Relaxed surfaces of DyGaO3 (Ia-3)

Miller indices refer to the conventional cell with roughly a = 12.5 Å. A slab's termination, or an adsorbate's site, needn't be the most stable one. Unless it was free, the lattice is the bulk crystal's, which may come from another functional.

A (210) slab (64 Dy, 64 Ga and 192 O atoms), relaxed in r2SCAN with the first 130 atoms held:
320
Lattice="12.4996 0 0 0 27.95 0 0 0 26.3807" pbc="T T F"
O 2.783 6.759 11.083
O 4.99 12.574 11.148
O 3.467 20.734 11.083
O 1.26 26.549 11.148
O 10.476 3.358 11.186
Dy 0 11.22 11.228
Ga 6.25 11.211 11.224
O 8.274 17.333 11.186
Ga 0 25.186 11.224
Dy 6.25 25.194 11.228
O 0.807 8.974 11.336
O 5.443 22.949 11.336
O 10.052 10.756 11.379
O 8.697 24.731 11.379
O 11.24 13.186 11.454
O 7.51 27.161 11.454
O 6.603 6.935 11.678
O 5.443 9.606 11.652
O 12.146 20.91 11.678
O 0.807 23.581 11.652
Dy 3.125 2.076 11.946
Ga 9.375 2.081 11.938
Ga 1.597 5.59 11.907
Dy 4.643 5.59 11.907
Ga 7.847 5.59 11.907
Dy 10.893 5.59 11.907
Dy 3.125 9.103 11.867
Ga 9.375 9.099 11.876
Ga 3.125 12.577 11.907
Ga 9.375 12.577 11.907
Dy 3.125 16.051 11.946
Ga 9.375 16.056 11.938
Dy 1.607 19.565 11.907
Ga 4.653 19.565 11.907
Dy 7.856 19.565 11.907
Ga 10.902 19.565 11.907
Dy 3.125 23.078 11.867
Ga 9.375 23.074 11.876
Ga 3.125 26.552 11.907
Ga 9.375 26.552 11.907
O 6.603 4.244 12.136
O 12.146 18.219 12.136
O 5.443 1.574 12.161
O 0.807 15.549 12.161
O 10.052 0.424 12.435
O 7.51 11.969 12.36
O 8.697 14.399 12.435
O 11.24 25.944 12.36
O 0.807 2.206 12.478
O 5.443 16.181 12.478
O 10.476 7.822 12.627
Ga 0 13.944 12.59
Dy 6.25 13.935 12.586
O 8.274 21.797 12.627
Dy 0 27.91 12.586
Ga 6.25 27.919 12.59
O 2.783 4.421 12.731
O 1.26 12.581 12.666
O 3.467 18.396 12.731
O 4.99 26.555 12.666
O 2.448 0.118 13.047
O 3.802 14.093 13.047
O 0.354 6.214 13.121
O 5.896 20.189 13.121
O 9.033 5.632 13.337
O 4.226 7.505 13.26
Dy 0 8.385 13.304
Dy 6.25 8.385 13.304
O 8.274 9.265 13.349
O 3.467 11.138 13.272
O 9.717 19.607 13.337
O 2.024 21.48 13.26
Dy 0 22.36 13.304
Dy 6.25 22.36 13.304
O 10.476 23.24 13.349
O 2.783 25.113 13.272
O 12.146 10.556 13.488
O 6.603 24.531 13.488
O 8.697 2.677 13.562
O 10.052 16.652 13.562
O 11.24 4.189 13.943
O 9.717 12.349 13.878
O 7.51 18.164 13.943
O 9.033 26.324 13.878
Ga 0 2.826 14.019
Dy 6.25 2.835 14.023
O 2.024 8.948 13.981
Dy 0 16.809 14.023
Ga 6.25 16.801 14.019
O 4.226 22.923 13.981
O 7.056 0.589 14.131
O 11.693 14.564 14.131
O 3.802 2.371 14.174
O 4.99 4.801 14.249
O 2.448 16.346 14.174
O 1.26 18.776 14.249
O 11.693 1.221 14.447
O 7.056 15.196 14.447
O 5.896 12.525 14.473
O 0.354 26.5 14.473
Ga 3.125 0.714 14.671
Dy 9.375 0.719 14.662
Ga 3.125 4.192 14.702
Ga 9.375 4.192 14.702
Ga 3.125 7.671 14.733
Dy 9.375 7.666 14.741
Dy 1.607 11.18 14.702
Ga 4.653 11.18 14.702
Dy 7.856 11.18 14.702
Ga 10.902 11.18 14.702
Ga 3.125 14.689 14.671
Dy 9.375 14.693 14.662
Ga 3.125 18.167 14.702
Ga 9.375 18.167 14.702
Ga 3.125 21.646 14.733
Dy 9.375 21.641 14.741
Ga 1.597 25.155 14.702
Dy 4.643 25.155 14.702
Ga 7.847 25.155 14.702
Dy 10.893 25.155 14.702
O 5.896 9.834 14.931
O 0.354 23.809 14.931
O 7.056 7.164 14.956
O 11.693 21.139 14.956
O 1.26 3.584 15.155
O 2.448 6.014 15.23
O 4.99 17.559 15.155
O 3.802 19.989 15.23
O 11.693 7.796 15.273
O 7.056 21.771 15.273
O 8.403 9.638 7.608
Dy 6.57 11.092 7.639
O 10.347 23.613 7.608
Dy 12.18 25.067 7.639
Dy 0.059 11.206 7.738
Dy 6.191 25.181 7.738
O 10.386 7.032 7.771
O 1.898 10.274 7.778
O 8.364 21.007 7.771
O 4.352 24.249 7.778
O 10.589 12.207 7.936
O 6.726 13.151 7.947
O 2.887 13.627 7.901
O 8.16 26.182 7.936
O 12.023 27.126 7.947
O 3.363 27.602 7.901
O 7.237 7.191 8.184
O 11.512 21.166 8.184
O 2.729 5.349 8.314
Ga 8.949 7.945 8.282
O 3.521 19.324 8.314
Ga 9.801 21.92 8.282
Dy 12.091 5.912 8.388
O 4.65 11.335 8.425
Dy 6.659 19.887 8.388
O 1.6 25.31 8.425
O 9.67 1.287 8.596
O 11.384 3.905 8.649
O 1.191 7.531 8.622
O 9.079 15.262 8.596
O 7.366 17.88 8.649
O 5.059 21.506 8.622
O 7.138 3.982 8.652
Ga 6.552 5.625 8.722
O 11.611 17.957 8.652
Ga 12.198 19.6 8.722
O 5.946 1.126 9.018
Ga 3.175 10.412 8.985
O 0.303 15.101 9.018
Ga 3.075 24.387 8.985
Ga 10.89 0.04 9.109
Dy 4.627 13.602 9.087
Ga 7.859 14.015 9.109
Dy 1.622 27.577 9.087
Dy 7.865 0.004 9.249
Dy 9.317 3.495 9.212
Ga 2.904 6.993 9.179
Dy 9.464 10.781 9.184
Ga 1.656 13.88 9.156
Dy 10.885 13.979 9.249
Dy 9.432 17.47 9.212
Ga 3.345 20.968 9.179
Dy 9.285 24.756 9.184
Ga 4.594 27.855 9.156
O 11.664 9.912 9.26
O 7.085 23.887 9.26
Ga 2.633 3.967 9.448
O 0.429 12.459 9.419
Ga 3.617 17.942 9.448
O 5.821 26.434 9.419
O 3.855 8.655 9.517
O 2.394 22.63 9.517
O 2.001 2.247 9.582
O 4.249 16.222 9.582
O 5.144 6.268 9.655
O 7.029 10.632 9.668
O 1.106 20.243 9.655
O 11.72 24.607 9.668
Ga 0.05 8.366 9.782
Ga 6.2 22.341 9.782
Dy 6.25 8.32 9.907
Dy 0 22.295 9.907
O 8.978 12.829 10.043
O 9.771 26.804 10.043
Dy 12.433 2.745 10.243
O 8.699 8.585 10.197
Dy 6.316 16.72 10.243
O 10.05 22.56 10.197
O 12.179 0.584 10.329
Dy 6.118 2.807 10.322
O 11.684 6.818 10.311
O 6.57 14.559 10.329
Dy 0.132 16.782 10.322
O 7.066 20.793 10.311
O 0.991 4.672 10.463
O 8.966 5.406 10.498
O 5.259 18.647 10.463
O 9.783 19.381 10.498
O 8.132 2.023 10.618
O 4.105 3.732 10.589
O 10.618 15.998 10.618
O 2.145 17.707 10.589
O 3.445 0.054 10.653
O 2.602 11.001 10.745
O 2.805 14.029 10.653
O 3.647 24.976 10.745
Dy 0.014 5.583 15.455
Ga 6.175 5.574 15.462
O 2.053 13.418 15.487
Ga 0.075 19.549 15.462
Dy 6.236 19.558 15.455
O 4.196 27.393 15.487
O 7.529 4.313 15.61
O 9.678 9.994 15.568
O 11.221 18.288 15.61
O 9.072 23.969 15.568
O 10.096 5.71 15.789
O 8.653 19.685 15.789
O 9.694 2.747 16.02
O 12 11.889 15.981
O 9.056 16.722 16.02
O 6.749 25.864 15.981
O 1.881 0.795 16.051
O 3.5 11.287 16.102
O 8.378 12.968 16.146
O 4.369 14.77 16.051
O 2.75 25.262 16.102
O 10.371 26.943 16.146
Dy 6.173 0.084 16.182
O 5.833 2.238 16.227
Dy 0.077 14.059 16.182
O 0.417 16.213 16.227
Dy 12.378 0.012 16.252
Dy 6.372 13.987 16.252
O 3.705 8.274 16.42
O 2.545 22.249 16.42
O 1.223 9.813 16.601
O 5.027 23.788 16.601
Dy 6.235 8.312 16.781
Ga 0.046 8.363 16.847
Dy 0.014 22.287 16.781
Ga 6.204 22.338 16.847
O 3.371 4.048 16.862
O 2.879 18.023 16.862
O 8.236 0.591 17.037
O 5.408 6.284 16.985
O 10.514 14.566 17.037
O 0.842 20.259 16.985
Dy 1.528 2.678 17.205
Dy 4.722 16.653 17.205
Ga 10.921 3.247 17.312
O 12.344 4.356 17.282
Dy 3.136 6.221 17.294
O 1.065 6.943 17.33
O 8.705 7.688 17.262
Ga 7.828 17.222 17.312
O 6.405 18.331 17.282
Dy 3.114 20.195 17.294
O 5.185 20.918 17.33
O 10.045 21.663 17.262
Dy 7.691 2.957 17.421
Ga 9.332 5.979 17.413
Ga 3.175 9.925 17.354
O 7.633 10.223 17.396
Ga 9.73 12.981 17.354
Dy 11.058 16.932 17.421
Ga 9.417 19.954 17.413
Ga 3.075 23.9 17.354
O 11.117 24.198 17.396
Ga 9.02 26.956 17.354
Ga 9.597 9.824 17.46
Ga 9.153 23.799 17.46
O 11.972 1.722 17.582
Dy 3.021 13.239 17.614
O 6.778 15.697 17.582
Dy 3.229 27.214 17.614
Ga 4.638 2.784 17.668
Ga 1.612 16.759 17.668
O 11.303 9.218 17.937
O 5.472 12.692 17.89
O 7.447 23.193 17.937
O 0.778 26.667 17.89
Ga 6.104 11.066 18.01
O 0.86 13.231 18.016
Ga 0.146 25.041 18.01
O 5.39 27.206 18.016
O 3.327 1.568 18.12
O 5.002 9.657 18.127
Dy 0.214 11.19 18.081
O 2.923 15.543 18.12
O 1.247 23.632 18.127
Dy 6.036 25.165 18.081
O 9.409 4.361 18.207
O 9.34 18.336 18.207
O 10.153 11.529 18.259
O 8.596 25.504 18.259
O 6.023 3.385 18.636
O 2.416 11.11 18.55
O 0.227 17.36 18.636
O 3.833 25.085 18.55

A (111) slab (48 Dy, 48 Ga and 144 O atoms), relaxed in r2SCAN with the first 86 atoms held:
240
Lattice="17.6771 0 0 8.8386 15.3088 0 0 0 27.1213" pbc="T T F"
O 1.681 0.023 11.687
O 16.816 1.444 11.687
O 8.018 13.841 11.687
O 15.879 4.339 11.801
O 23.657 11.583 11.801
O 13.495 14.696 11.801
Ga 3.339 0.624 12.235
Dy 12.184 0.62 12.24
O 10.02 1.629 12.21
Ga 6.629 2.58 12.235
Ga 15.467 2.58 12.235
O 18.754 3.649 12.196
Dy 3.283 4.447 12.24
Ga 12.128 4.451 12.235
O 5.24 5.817 12.21
O 11.256 7.863 12.21
Ga 7.758 8.278 12.235
Dy 16.604 8.274 12.24
Dy 11.048 10.242 12.24
Dy 19.887 10.242 12.24
Ga 7.709 12.105 12.235
Dy 16.541 12.101 12.24
O 11.46 12.552 12.196
O 22.817 14.417 12.196
O 6.837 0.786 12.618
O 7.999 3.786 12.583
O 10.399 5.034 12.583
O 13.578 5.528 12.618
O 8.118 6.489 12.583
O 6.1 8.995 12.618
O 17.44 6.21 12.978
O 21.257 11.999 12.978
O 14.335 12.409 12.978
Dy 0 0 13.117
Dy 8.839 0 13.117
Dy 4.419 7.654 13.117
Dy 13.258 7.654 13.117
O 12.181 2.899 13.256
O 5.259 3.31 13.256
O 9.076 9.099 13.256
O 20.415 6.314 13.615
O 12.938 9.781 13.615
O 19.679 14.523 13.615
O 18.398 8.82 13.651
O 16.116 10.275 13.651
O 18.517 11.523 13.651
O 3.698 0.892 14.038
O 15.056 2.757 14.038
Dy 9.975 3.207 13.993
Ga 18.806 3.204 13.999
Dy 6.629 5.067 13.993
Dy 15.467 5.067 13.993
Dy 9.912 7.035 13.993
Ga 18.757 7.031 13.999
O 15.259 7.446 14.024
O 21.276 9.492 14.024
Ga 14.387 10.858 13.999
Dy 23.232 10.862 13.993
O 7.762 11.66 14.038
Ga 11.048 12.729 13.999
Ga 19.887 12.729 13.999
O 16.496 13.68 14.024
Dy 14.331 14.689 13.993
Ga 23.177 14.685 13.999
O 13.021 0.613 14.433
O 2.859 3.726 14.433
O 10.636 10.97 14.433
O 18.498 1.468 14.547
O 9.699 13.864 14.547
O 24.834 15.286 14.547
Ga 4.419 2.551 14.921
Ga 13.258 2.551 14.921
O 17.357 3.924 14.887
Ga 8.839 10.206 14.921
Ga 17.677 10.206 14.921
O 23.277 13.069 14.887
O 12.397 13.624 14.887
O 9.159 1.179 14.955
O 5.28 6.788 14.955
O 12.077 7.342 14.955
O 8.018 3.635 15.295
O 10.52 5.126 15.295
O 7.978 6.547 15.295
O 5.98 1.377 15.409
O 13.495 4.49 15.409
O 7.041 9.442 15.409
O 5.889 3.315 7.825
O 11.862 3.442 7.825
O 8.765 8.551 7.825
O 13.968 0.542 8.635
O 2.324 2.941 8.635
O 19.745 7.262 8.571
O 14.094 9.887 8.571
O 10.224 11.826 8.635
O 19.192 13.469 8.571
O 5.033 0.335 8.912
O 14.871 4.191 8.912
Dy 19.796 5.092 8.902
O 6.613 10.783 8.912
Dy 12.188 10.928 8.902
Dy 21.047 14.598 8.902
Dy 7.553 3.117 9.002
Dy 11.201 4.983 9.002
Dy 7.761 7.209 9.002
O 16.777 1.632 9.079
Dy 4.387 2.538 9.129
Dy 13.285 2.53 9.129
Ga 16.406 3.355 9.078
Dy 8.843 10.24 9.129
Ga 24.245 12.531 9.078
O 25.553 13.713 9.079
Ga 12.38 14.732 9.078
O 10.702 15.273 9.079
Dy 17.677 10.206 9.5
O 8.428 1.144 9.584
O 12.473 6.727 9.584
O 5.615 7.439 9.584
O 17.871 4.223 9.662
O 12.399 13.029 9.662
O 22.761 13.365 9.662
O 11.569 1.174 9.96
O 9.598 3.721 10.041
O 4.071 4.703 9.96
O 7.262 5.136 10.041
O 9.655 6.451 10.041
O 10.876 9.432 9.96
Dy 15.487 0.072 10.204
Dy 1.157 1.86 10.204
Dy 9.871 13.376 10.204
Ga 19.798 7.62 10.329
Ga 14.377 9.662 10.329
Ga 18.856 13.336 10.329
Ga 9.917 1.869 10.359
Ga 5.498 5.786 10.359
Dy 14.469 5.85 10.422
Ga 11.1 7.654 10.359
Dy 23.054 9.606 10.422
Dy 15.508 15.162 10.422
O 6.189 2.382 10.493
O 12.52 4.169 10.493
O 7.807 8.758 10.493
O 16.511 6.631 10.639
O 21.356 10.984 10.639
O 15.164 13.003 10.639
O 18.489 8.862 10.852
O 16.107 10.175 10.852
O 18.435 11.581 10.852
O 19.495 5.878 10.989
O 13.02 10.795 10.989
O 20.516 13.944 10.989
O 14.114 1.762 11.263
O 3.307 2.205 11.263
Ga 8.839 5.103 11.322
Ga 17.639 5.21 11.34
O 14.414 8.116 11.331
O 21.118 8.425 11.331
O 9.094 11.343 11.263
Ga 13.37 12.737 11.34
Ga 22.022 12.671 11.34
O 17.499 14.077 11.331
Dy 16.518 2.019 15.742
Dy 25.347 13.295 15.742
Dy 11.167 15.303 15.742
Ga 7.683 1.959 15.761
Ga 12.139 5.674 15.761
Dy 20.96 5.719 15.797
O 18.802 6.671 15.837
Ga 6.694 7.676 15.761
Ga 15.521 7.719 15.793
Dy 12.15 9.606 15.797
Ga 20.908 9.582 15.793
O 14.053 10.999 15.837
O 20.176 12.948 15.837
Ga 16.602 13.316 15.793
Dy 19.921 15.292 15.797
O 11.491 2.279 15.855
O 5.067 4.218 15.855
O 9.958 8.812 15.855
O 16.868 8.911 16.175
O 19.203 10.153 16.175
O 16.96 11.554 16.175
O 15.687 5.943 16.31
O 22.364 10.614 16.31
O 14.98 14.061 16.31
O 3.699 1.873 16.63
O 14.205 2.267 16.63
O 8.611 11.169 16.63
Dy 17.694 5.039 16.926
O 20.894 8.066 16.884
O 14.216 8.489 16.884
Dy 13.194 12.775 16.926
Dy 22.143 12.804 16.926
O 17.921 14.062 16.884
Dy 8.839 5.103 17.091
O 16.062 0.153 17.296
Ga 14.317 0.6 17.26
O 0.94 1.322 17.296
Ga 2.199 2.61 17.26
O 19.753 4.337 17.264
O 11.556 11.343 17.264
Ga 10 12.099 17.26
O 9.514 13.834 17.296
O 21.722 14.938 17.264
Dy 5.497 0.563 17.448
Dy 14.441 4.479 17.448
Dy 6.578 10.267 17.448
O 7.583 1.509 17.527
Ga 10.723 2.465 17.506
O 16.363 3.461 17.485
Ga 5.612 4.789 17.506
O 12.579 5.813 17.527
O 6.353 7.987 17.527
Ga 10.18 8.054 17.506
O 24.175 12.44 17.485
O 12.493 14.717 17.485
Dy 18.567 8.309 17.56
Dy 15.589 10.383 17.56
Dy 18.875 11.925 17.56
O 10.359 0.761 17.986
O 4.318 5.957 17.986
O 11.838 8.59 17.986
Ga 8.633 0.14 18.074
Ga 13.239 7.406 18.074
Ga 4.643 7.762 18.074
O 10.285 3.953 18.203
O 7.119 4.425 18.203
O 9.112 6.931 18.203
Ga 0 0 18.325
O 17.678 6.474 18.599
O 14.445 12.071 18.599
O 20.908 12.072 18.599
O 16.495 8.952 18.9
O 19.354 9.809 18.9
O 17.183 11.856 18.9
O 14.536 6.475 19.097
Ga 16.14 7.246 19.087
O 22.478 9.351 19.097
Ga 21.008 10.355 19.087
Ga 15.882 13.016 19.087
O 16.017 14.791 19.097

A (211) slab (32 Dy, 32 Ga and 96 O atoms), relaxed in r2SCAN with the first 61 atoms held:
160
Lattice="10.825 0 0 0 17.6771 0 0 0 26.1564" pbc="T T F"
O 2.701 5.6 11.227
O 1.838 9.699 11.282
O 7.078 16.837 11.391
Ga 6.335 3.29 11.497
Ga 0.882 5.5 11.526
Dy 6.34 12.122 11.493
Dy 0.877 14.331 11.529
O 7.078 9.915 11.801
O 1.838 16.496 11.837
O 0.907 2.001 11.941
O 6.296 7.041 11.944
Dy 0 0 12.149
Ga 5.412 0 12.149
Ga 8.099 6.629 12.121
Dy 0 8.839 12.149
Ga 5.412 8.839 12.149
Ga 8.099 15.467 12.121
Ga 2.726 2.21 12.178
Ga 2.726 11.048 12.178
O 4.529 10.636 12.355
O 9.918 15.676 12.357
O 8.987 1.181 12.461
O 3.747 7.762 12.497
Dy 9.948 3.346 12.769
Dy 4.485 5.555 12.805
Ga 9.943 12.178 12.773
Ga 4.49 14.387 12.801
O 3.747 0.84 12.908
O 8.987 7.978 13.016
O 8.124 12.077 13.071
O 5.787 3.599 13.233
O 2.687 14.335 13.247
O 0.534 5.14 13.315
O 8.647 5.28 13.256
O 4.924 16.116 13.324
O 3.074 3.579 13.383
O 10.326 10.52 13.49
O 5.378 12.938 13.522
O 0.139 13.495 13.594
O 6.296 0.721 13.809
O 2.292 11.46 13.937
O 7.715 15.259 13.915
Ga 2.726 7.709 14.049
O 0.907 8.018 13.987
Dy 2.732 16.541 14.045
Ga 8.099 1.08 14.077
O 5.901 9.076 14.088
Dy 8.093 9.912 14.081
O 0.499 17.357 14.275
O 3.074 5.98 14.632
Dy 4.485 2.21 14.665
O 8.647 2.738 14.677
Ga 1.804 4.419 14.701
Dy 7.217 4.419 14.701
O 5.787 6.1 14.724
Dy 9.948 6.629 14.737
Dy 4.485 11.048 14.665
Ga 1.804 13.258 14.701
Dy 7.217 13.258 14.701
Dy 9.948 15.467 14.737
O 0.534 2.859 14.769
O 4.682 3.154 7.998
Ga 6.48 3.182 8.108
Ga 0.821 5.443 8.09
O 9.864 5.455 8.161
O 1.713 3.936 8.293
O 1.27 7.155 8.397
O 6.717 1.451 8.475
O 7.316 4.678 8.525
O 7.77 16.066 8.564
O 2.774 10.959 8.708
O 9.567 2.518 9.048
O 4.239 6.539 8.984
O 2.284 0.45 9.15
O 7.721 8.394 9.142
Ga 9.442 16.07 9.129
Dy 9.799 7.426 9.185
Dy 4.425 1.302 9.265
Dy 3.636 4.521 9.345
Ga 4.365 10.312 9.355
O 10.147 14.427 9.374
Ga 9.016 4.298 9.537
O 5.282 11.815 9.49
Dy 3.489 13.155 9.51
Dy 0.854 2.273 9.561
Dy 6.317 6.6 9.646
O 2.303 14.918 9.615
O 7.979 11.665 9.717
Dy 0.864 10.973 9.807
Dy 6.183 15.574 9.885
O 10.05 17.539 9.94
Ga 8.969 13.146 9.994
O 10.001 9.59 10.101
Dy 8.157 1.202 10.174
Dy 2.782 7.583 10.236
O 4.764 8.811 10.184
Ga 8.067 9.858 10.178
Ga 2.629 16.643 10.163
O 4.526 16.939 10.302
O 3.143 2.641 10.43
O 8.531 6.112 10.398
O 10.737 4.208 10.662
O 5.421 4.687 10.717
O 0.433 7.143 10.868
O 7.647 14.105 10.912
O 5.863 1.542 11.012
O 2.18 12.411 10.996
O 10.398 12.431 10.97
O 4.892 14.01 10.954
O 8.108 3.318 11.05
O 3.12 9.071 15.215
O 8.613 17.435 15.165
Ga 0.897 1.108 15.423
Ga 6.221 7.769 15.409
O 6.73 11.214 15.351
O 1.369 15.068 15.406
O 2.722 0.769 15.501
O 8.06 7.961 15.498
Dy 0.85 10.076 15.549
Dy 6.418 16.648 15.491
O 3.507 12.98 15.681
O 3.166 3.69 15.9
O 9.515 10.212 15.864
O 9.059 13.734 15.885
O 4.104 16.096 15.914
O 8.804 5.133 15.989
O 0.847 12.213 15.999
O 0.628 5.246 16.061
O 6.224 14.586 16.11
O 5.88 3.64 16.331
O 5.429 0.95 16.503
Dy 9.895 3.353 16.457
Dy 4.299 5.461 16.461
Ga 4.487 14.327 16.635
O 10.573 1.19 16.826
O 10.508 7.838 16.786
O 5.217 7.496 16.881
Ga 8.805 8.951 16.944
O 4.646 10.719 17.013
O 10.076 16.023 16.964
Ga 9.106 17.641 17.047
Ga 6.629 2.158 17.064
Ga 1.015 6.672 17.117
Ga 10.341 12.939 17.113
Ga 6.506 11.044 17.291
Ga 1 15.493 17.318
Dy 3.549 17.557 17.322
Dy 3.594 8.899 17.375
O 8.295 1.984 17.536
O 1.866 10.188 17.511
O 7.515 16.707 17.456
O 2.683 6.738 17.648
Dy 2.6 12.367 17.685
O 7.427 9.567 17.899
O 6.484 12.705 17.905
Dy 7.829 14.294 17.875
O 0.97 13.81 17.987
O 1.835 16.852 18.097
O 3.788 14.105 18.234
O 9.24 12.869 18.484
